Relaxed structures from a DFT study of interstitial C at the 90° Shockley partial in Si (Fd-3m)

They can include metastable forms and reference structures, such as a clean host or a free molecule. Learned potentials proposed many of the starting structures, and made any amorphous part.

The defect in the dipole's cell (CSi576, charge -1, net moment 1 μB), relaxed in r2SCAN:
577
Lattice="18.8602 -18.9094 0.0129 21.0645 18.9094 -0.0214 0 0 15.3992" pbc="T T T"
Si 19.633 -16.153 0.028
Si 21.821 -15.354 0.025
Si 15.065 -12.998 0.026
Si 21.73 -12.999 0.017
Si 17.287 -12.203 0.023
Si 23.914 -12.176 0.012
Si 10.549 -9.863 0.025
Si 17.262 -9.837 0.016
Si 23.884 -9.84 0.006
Si 19.488 -9.051 0.012
Si 12.785 -9.049 0.004
Si 19.524 -6.69 0.01
Si 28.301 -6.016 0.003
Si 8.258 -5.881 0.015
Si 15.072 -5.893 0.007
Si 21.753 -5.9 0.004
Si 34.783 -3.618 0.003
Si 8.184 -3.509 0.003
Si 15.172 -3.528 0.004
Si 21.868 -3.54 0.004
Si 30.491 -2.978 0.03
Si 3.674 -2.756 0.027
Si 17.447 -2.754 0.003
Si 17.75 -0.405 0.011
Si 36.647 -0.412 0.002
Si 1.08 0.395 0.043
Si 34.408 0.361 0.003
Si 20.268 2.748 0.004
Si 33.983 2.709 0.04
Si 7.34 2.79 0.004
Si 13.747 2.894 0.014
Si 22.52 3.541 0.006
Si 36.2 3.545 0.02
Si 15.956 3.606 0.004
Si 29.371 5.817 0.027
Si 16.016 5.941 0.005
Si 22.622 5.9 0.004
Si 31.614 6.645 0.013
Si 18.227 6.712 0.001
Si 24.868 6.674 0.01
Si 24.894 9.043 0.007
Si 18.245 9.058 0.004
Si 13.844 9.836 0.017
Si 27.128 9.83 0.02
Si 20.453 9.851 0
Si 13.811 12.171 0.046
Si 20.416 12.207 0
Si 27.101 12.206 0.007
Si 16.004 12.954 -0.011
Si 22.626 12.996 0
Si 22.53 15.355 0.001
Si 18.083 16.137 -0.001
Si 3.346 -0.397 0.09
Si 7.63 0.428 0.076
Si 29.346 3.414 0.06
Si 30.614 -0.677 0.171
Si 13.351 0.612 0.262
Si 11.138 0.616 1.255
C 31.51 -0.291 1.684
Si 11.721 -3.422 1.808
Si 27.886 -0.458 1.845
Si 10.58 2.867 1.759
Si 18.421 -12.987 1.945
Si 25.025 -12.96 1.923
Si 20.628 -12.198 1.94
Si 13.897 -9.853 1.937
Si 20.599 -9.84 1.934
Si 27.189 -9.818 1.902
Si 16.136 -9.056 1.943
Si 29.409 -9.089 1.921
Si 9.431 -9.038 1.95
Si 22.807 -9.041 1.932
Si 29.408 -6.769 1.924
Si 16.171 -6.681 1.942
Si 22.842 -6.689 1.928
Si 9.435 -6.634 1.935
Si 18.418 -5.903 1.936
Si 25.059 -5.906 1.917
Si 11.687 -5.821 1.873
Si 18.527 -3.54 1.937
Si 25.172 -3.549 1.916
Si 27.402 -2.795 1.925
Si 33.736 -2.835 1.939
Si 14.06 -2.699 1.908
Si 20.779 -2.749 1.924
Si 33.278 -0.518 1.872
Si 21.065 -0.398 1.911
Si 23.343 0.385 1.857
Si 37.697 0.402 1.926
Si 23.634 2.735 1.917
Si 4.074 2.761 1.939
Si 16.971 2.756 1.933
Si 19.198 3.547 1.93
Si 25.931 3.479 1.916
Si 6.226 3.607 1.908
Si 12.714 3.73 1.919
Si 32.729 5.815 1.942
Si 19.3 5.902 1.926
Si 25.996 5.86 1.923
Si 12.736 6.037 1.926
Si 14.95 6.743 1.929
Si 21.524 6.697 1.927
Si 8.344 6.768 1.86
Si 28.268 9.028 1.942
Si 14.95 9.072 1.935
Si 21.555 9.058 1.927
Si 23.78 9.846 1.928
Si 17.149 9.854 1.926
Si 17.106 12.197 1.925
Si 23.752 12.212 1.928
Si 19.3 12.993 1.925
Si 25.976 13.011 1.931
Si 19.199 15.344 1.921
Si 21.387 16.144 1.922
Si 21.071 18.503 1.933
Si 16.313 -16.144 1.954
Si 18.516 -15.345 1.952
Si 13.9 -12.242 1.951
Si 31.58 -5.927 1.988
Si 31.539 -3.577 2.032
Si 4.83 -3.532 1.954
Si 7.055 -2.705 1.961
Si 14.534 -0.372 2.007
Si 4.478 0.414 2.009
Si 16.753 0.402 1.957
Si 32.724 3.408 1.962
Si 28.257 6.628 1.964
Si 6.791 -0.339 2.111
Si 30.384 2.7 2.08
Si 30.093 0.392 2.547
Si 11.237 -0.341 3.464
Si 26.624 0.338 3.71
Si 9.47 3.682 3.695
Si 26.091 -9.067 3.833
Si 26.099 -6.739 3.842
Si 12.794 -6.626 3.829
Si 28.314 -6.033 3.846
Si 21.752 -5.9 3.85
Si 21.865 -3.544 3.842
Si 24.096 -2.753 3.832
Si 10.659 -2.647 3.756
Si 24.371 -0.401 3.792
Si 36.617 -0.408 3.835
Si 34.349 0.369 3.777
Si 20.279 2.748 3.85
Si 13.688 2.782 3.824
Si 22.53 3.538 3.839
Si 22.633 5.903 3.845
Si 9.452 6.007 3.761
Si 18.209 6.69 3.848
Si 24.88 6.682 3.842
Si 11.645 6.772 3.847
Si 18.235 9.041 3.846
Si 24.911 9.059 3.847
Si 20.408 12.196 3.848
Si 22.615 12.986 3.85
Si 22.513 15.344 3.847
Si 18.096 16.144 3.848
Si 19.643 -16.145 3.877
Si 21.829 -15.343 3.875
Si 15.071 -12.999 3.869
Si 21.734 -12.992 3.865
Si 17.292 -12.206 3.869
Si 23.926 -12.194 3.857
Si 10.548 -9.861 3.874
Si 23.892 -9.851 3.853
Si 17.266 -9.842 3.863
Si 19.491 -9.055 3.859
Si 12.777 -9.024 3.854
Si 19.527 -6.695 3.855
Si 15.056 -5.866 3.865
Si 8.321 -5.801 3.869
Si 28.341 -3.724 3.854
Si 34.8 -3.61 3.87
Si 15.132 -3.49 3.868
Si 8.309 -3.386 3.858
Si 3.65 -2.764 3.87
Si 17.426 -2.741 3.862
Si 3.329 -0.404 3.876
Si 17.73 -0.392 3.916
Si 1.095 0.404 3.856
Si 13.435 0.425 3.899
Si 20.001 0.396 3.862
Si 27.007 2.685 3.875
Si 33.994 2.724 3.86
Si 7.296 2.892 3.858
Si 36.214 3.546 3.853
Si 15.905 3.555 3.852
Si 15.994 5.907 3.851
Si 29.353 5.852 3.939
Si 31.61 6.649 3.87
Si 11.639 9.091 3.85
Si 13.85 9.838 3.858
Si 20.444 9.84 3.851
Si 27.149 9.864 3.858
Si 13.824 12.168 3.871
Si 27.144 12.255 3.85
Si 16.013 12.961 3.863
Si 30.456 -2.812 4
Si 29.317 3.469 4.009
Si 7.705 0.602 4.127
Si 29.867 -0.599 4.695
Si 9.909 0.607 5.126
Si 27.657 -0.608 5.568
Si 10.447 2.85 5.628
Si 11.711 -3.431 5.741
Si 23.329 0.4 5.734
Si 37.727 0.402 5.747
Si 8.358 6.748 5.711
Si 16.302 -16.151 5.803
Si 18.509 -15.354 5.803
Si 18.415 -12.995 5.797
Si 25.024 -12.945 5.795
Si 13.943 -12.199 5.794
Si 20.623 -12.206 5.792
Si 20.588 -9.851 5.787
Si 13.917 -9.825 5.777
Si 27.196 -9.828 5.753
Si 22.796 -9.06 5.777
Si 29.402 -9.065 5.785
Si 9.427 -9.039 5.799
Si 16.152 -9.043 5.785
Si 16.183 -6.677 5.779
Si 22.818 -6.714 5.777
Si 29.402 -6.742 5.79
Si 9.432 -6.639 5.793
Si 31.602 -5.988 5.82
Si 18.428 -5.902 5.778
Si 25.027 -5.945 5.767
Si 11.681 -5.827 5.768
Si 25.087 -3.611 5.77
Si 4.814 -3.549 5.785
Si 18.539 -3.544 5.773
Si 27.292 -2.899 5.757
Si 33.707 -2.789 5.785
Si 7.025 -2.707 5.775
Si 14.02 -2.693 5.817
Si 20.79 -2.749 5.767
Si 21.084 -0.4 5.77
Si 33.437 -0.421 5.759
Si 4.317 0.408 5.828
Si 16.596 0.407 5.84
Si 16.959 2.749 5.778
Si 4.078 2.773 5.787
Si 23.607 2.751 5.773
Si 19.194 3.539 5.771
Si 25.88 3.52 5.769
Si 32.863 3.522 5.811
Si 6.236 3.629 5.802
Si 12.661 3.582 5.752
Si 12.706 5.927 5.756
Si 19.298 5.899 5.772
Si 25.976 5.891 5.777
Si 32.785 5.893 5.791
Si 14.916 6.701 5.773
Si 21.526 6.688 5.77
Si 28.222 6.691 5.821
Si 14.933 9.043 5.779
Si 21.554 9.049 5.772
Si 28.251 9.069 5.798
Si 17.144 9.816 5.774
Si 23.78 9.834 5.773
Si 17.117 12.157 5.77
Si 23.747 12.199 5.771
Si 19.302 12.986 5.774
Si 25.968 12.997 5.774
Si 19.21 15.343 5.77
Si 21.399 16.146 5.775
Si 21.12 18.512 5.77
Si 31.574 -3.662 5.857
Si 6.526 -0.373 5.886
Si 14.272 -0.333 5.945
Si 30.639 2.696 5.908
Si 31.261 0.391 6.235
Si 9.813 -0.372 7.312
Si 26.712 0.342 7.54
Si 10.408 -2.679 7.599
Si 24.418 -0.406 7.634
Si 9.465 3.673 7.587
Si 9.443 5.996 7.637
Si 19.643 -16.148 7.728
Si 21.83 -15.347 7.725
Si 15.071 -12.995 7.725
Si 21.74 -12.99 7.717
Si 17.292 -12.201 7.723
Si 23.924 -12.161 7.712
Si 10.547 -9.858 7.725
Si 17.262 -9.836 7.716
Si 23.9 -9.82 7.705
Si 19.487 -9.052 7.711
Si 12.784 -9.048 7.704
Si 26.108 -9.039 7.679
Si 12.815 -6.663 7.679
Si 19.519 -6.691 7.709
Si 26.13 -6.699 7.69
Si 8.256 -5.878 7.716
Si 15.071 -5.893 7.706
Si 21.746 -5.902 7.702
Si 28.343 -5.932 7.709
Si 28.39 -3.586 7.713
Si 34.807 -3.632 7.685
Si 8.183 -3.506 7.703
Si 15.172 -3.527 7.702
Si 21.849 -3.543 7.701
Si 3.676 -2.757 7.727
Si 17.447 -2.753 7.699
Si 24.081 -2.753 7.689
Si 17.752 -0.404 7.705
Si 36.727 -0.409 7.69
Si 1.098 0.4 7.75
Si 19.995 0.397 7.682
Si 34.514 0.365 7.66
Si 20.265 2.748 7.701
Si 27.016 2.698 7.667
Si 34.017 2.705 7.736
Si 7.339 2.79 7.703
Si 13.749 2.892 7.712
Si 22.514 3.541 7.7
Si 36.226 3.549 7.72
Si 15.958 3.604 7.7
Si 29.356 5.843 7.725
Si 16.018 5.939 7.697
Si 22.619 5.901 7.701
Si 11.648 6.736 7.676
Si 18.23 6.708 7.7
Si 24.863 6.676 7.705
Si 31.607 6.651 7.711
Si 24.891 9.045 7.705
Si 11.645 9.058 7.68
Si 18.248 9.055 7.702
Si 13.851 9.823 7.708
Si 20.456 9.847 7.699
Si 27.122 9.843 7.722
Si 13.827 12.155 7.73
Si 20.419 12.203 7.699
Si 27.097 12.215 7.709
Si 16.02 12.941 7.687
Si 22.628 12.993 7.7
Si 22.532 15.352 7.7
Si 18.104 16.134 7.696
Si 30.606 -2.848 7.825
Si 3.357 -0.397 7.793
Si 7.628 0.427 7.776
Si 29.327 3.447 7.75
Si 13.355 0.61 7.961
Si 31.165 -0.613 8.377
Si 11.14 0.614 8.954
Si 33.344 -0.609 9.426
Si 11.722 -3.421 9.508
Si 10.581 2.865 9.458
Si 18.422 -12.988 9.645
Si 25.023 -12.962 9.622
Si 13.894 -12.255 9.647
Si 20.629 -12.198 9.64
Si 13.891 -9.862 9.636
Si 20.597 -9.842 9.633
Si 27.186 -9.825 9.6
Si 16.131 -9.062 9.642
Si 29.405 -9.104 9.615
Si 22.804 -9.044 9.631
Si 29.4 -6.786 9.617
Si 16.166 -6.685 9.642
Si 22.832 -6.694 9.626
Si 9.434 -6.631 9.636
Si 18.413 -5.907 9.635
Si 25.047 -5.912 9.614
Si 11.687 -5.819 9.573
Si 25.134 -3.56 9.613
Si 18.517 -3.542 9.636
Si 33.752 -2.905 9.635
Si 20.766 -2.751 9.623
Si 27.35 -2.79 9.633
Si 14.062 -2.699 9.608
Si 21.043 -0.399 9.613
Si 27.572 -0.429 9.551
Si 23.309 0.392 9.567
Si 37.718 0.403 9.636
Si 23.62 2.741 9.617
Si 4.073 2.76 9.641
Si 16.972 2.757 9.632
Si 32.729 3.382 9.646
Si 19.2 3.544 9.631
Si 25.912 3.492 9.617
Si 6.225 3.605 9.608
Si 12.716 3.726 9.617
Si 32.717 5.8 9.632
Si 19.3 5.9 9.627
Si 25.987 5.87 9.624
Si 12.739 6.032 9.623
Si 14.955 6.731 9.623
Si 21.525 6.695 9.628
Si 8.342 6.763 9.558
Si 28.263 9.04 9.641
Si 14.958 9.056 9.627
Si 21.554 9.056 9.628
Si 17.154 9.847 9.626
Si 23.779 9.844 9.63
Si 17.115 12.19 9.627
Si 23.751 12.21 9.63
Si 19.307 12.987 9.625
Si 25.974 13.013 9.635
Si 19.205 15.338 9.623
Si 21.392 16.142 9.624
Si 21.086 18.502 9.639
Si 16.326 -16.147 9.656
Si 18.525 -15.345 9.654
Si 9.429 -9.034 9.65
Si 31.596 -6.031 9.694
Si 31.581 -3.711 9.743
Si 4.828 -3.531 9.657
Si 7.054 -2.705 9.662
Si 14.54 -0.372 9.708
Si 4.477 0.413 9.715
Si 16.76 0.402 9.657
Si 30.371 2.654 9.728
Si 28.246 6.643 9.662
Si 6.791 -0.339 9.814
Si 29.76 0.347 9.93
Si 11.238 -0.341 11.164
Si 34.276 0.332 11.431
Si 9.469 3.678 11.393
Si 26.086 -9.077 11.531
Si 26.087 -6.75 11.538
Si 12.793 -6.629 11.528
Si 28.302 -6.054 11.535
Si 21.743 -5.906 11.549
Si 28.322 -3.747 11.534
Si 21.845 -3.55 11.543
Si 24.069 -2.76 11.533
Si 10.66 -2.646 11.456
Si 24.302 -0.405 11.52
Si 36.578 -0.416 11.506
Si 26.523 0.358 11.477
Si 33.984 2.7 11.546
Si 13.689 2.783 11.525
Si 22.53 3.538 11.548
Si 36.206 3.529 11.548
Si 22.632 5.903 11.55
Si 9.451 6.001 11.459
Si 11.644 6.763 11.543
Si 18.235 9.039 11.55
Si 11.64 9.079 11.545
Si 18.099 16.142 11.548
Si 19.641 -16.148 11.581
Si 21.827 -15.346 11.577
Si 15.062 -13.013 11.567
Si 21.731 -12.995 11.565
Si 17.285 -12.215 11.567
Si 23.923 -12.199 11.557
Si 10.546 -9.867 11.569
Si 23.887 -9.856 11.552
Si 17.261 -9.849 11.562
Si 19.485 -9.061 11.558
Si 12.775 -9.029 11.552
Si 19.519 -6.701 11.554
Si 15.056 -5.868 11.565
Si 8.321 -5.801 11.57
Si 34.806 -3.614 11.593
Si 15.131 -3.491 11.57
Si 8.309 -3.386 11.559
Si 3.648 -2.765 11.573
Si 17.426 -2.741 11.565
Si 3.325 -0.405 11.584
Si 17.732 -0.391 11.623
Si 1.088 0.401 11.57
Si 13.437 0.425 11.599
Si 20.006 0.396 11.578
Si 20.278 2.748 11.555
Si 26.984 2.694 11.575
Si 7.295 2.889 11.558
Si 15.906 3.554 11.554
Si 29.35 5.835 11.612
Si 15.995 5.906 11.554
Si 31.606 6.639 11.563
Si 18.21 6.688 11.55
Si 24.879 6.681 11.55
Si 24.91 9.059 11.551
Si 13.861 9.795 11.558
Si 20.443 9.838 11.553
Si 27.149 9.863 11.562
Si 13.846 12.111 11.579
Si 20.407 12.195 11.553
Si 27.144 12.255 11.553
Si 16.016 12.952 11.562
Si 22.615 12.985 11.553
Si 22.512 15.343 11.551
Si 30.464 -2.899 11.656
Si 29.312 3.442 11.67
Si 7.706 0.6 11.828
Si 29.885 -0.645 12.061
Si 9.91 0.607 12.826
Si 27.731 -0.628 13.211
Si 10.448 2.851 13.328
Si 11.711 -3.432 13.441
Si 27.29 -2.911 13.437
Si 8.355 6.739 13.409
Si 16.285 -16.158 13.506
Si 18.496 -15.361 13.503
Si 18.407 -13.001 13.496
Si 25.02 -12.95 13.495
Si 13.938 -12.205 13.492
Si 20.616 -12.212 13.491
Si 20.584 -9.855 13.485
Si 13.915 -9.829 13.476
Si 27.19 -9.84 13.451
Si 22.791 -9.065 13.476
Si 29.398 -9.084 13.478
Si 9.429 -9.045 13.497
Si 16.15 -9.046 13.485
Si 29.391 -6.767 13.479
Si 16.183 -6.679 13.479
Si 22.813 -6.717 13.474
Si 9.433 -6.644 13.491
Si 31.602 -6.041 13.501
Si 18.428 -5.904 13.48
Si 25.022 -5.949 13.463
Si 11.681 -5.829 13.467
Si 31.566 -3.73 13.522
Si 4.814 -3.55 13.487
Si 25.082 -3.61 13.458
Si 18.539 -3.544 13.478
Si 20.791 -2.75 13.477
Si 33.677 -2.798 13.492
Si 7.025 -2.708 13.476
Si 14.02 -2.694 13.518
Si 21.089 -0.401 13.494
Si 33.392 -0.433 13.451
Si 4.317 0.407 13.531
Si 16.595 0.408 13.545
Si 23.338 0.396 13.484
Si 37.663 0.389 13.451
Si 23.612 2.748 13.482
Si 4.076 2.77 13.489
Si 16.959 2.751 13.482
Si 19.195 3.539 13.476
Si 25.887 3.517 13.489
Si 32.852 3.513 13.497
Si 6.234 3.625 13.502
Si 12.661 3.583 13.452
Si 12.705 5.928 13.458
Si 19.297 5.899 13.475
Si 25.979 5.886 13.485
Si 32.782 5.885 13.484
Si 14.917 6.697 13.48
Si 21.526 6.688 13.475
Si 28.233 6.664 13.519
Si 14.934 9.037 13.493
Si 21.554 9.049 13.475
Si 28.258 9.05 13.493
Si 17.141 9.819 13.475
Si 23.78 9.834 13.477
Si 17.111 12.161 13.479
Si 23.747 12.199 13.474
Si 19.296 12.989 13.476
Si 25.968 12.995 13.476
Si 19.204 15.347 13.478
Si 21.393 16.147 13.477
Si 21.079 18.509 13.47
Si 6.526 -0.374 13.588
Si 14.271 -0.333 13.646
Si 31.193 0.391 13.612
Si 30.622 2.7 13.561
Si 9.814 -0.373 15.012
Si 10.408 -2.68 15.299
Si 26.868 0.305 15.26
Si 9.465 3.675 15.287
Si 9.442 5.997 15.338
Si 26.087 -9.071 15.377
Si 12.816 -6.664 15.378
Si 26.094 -6.744 15.388
Si 28.312 -3.704 15.384
Si 24.105 -2.749 15.393
Si 24.512 -0.411 15.352
Si 19.992 0.397 15.393
Si 27.045 2.675 15.372
Si 11.647 6.74 15.377
Si 11.642 9.062 15.383
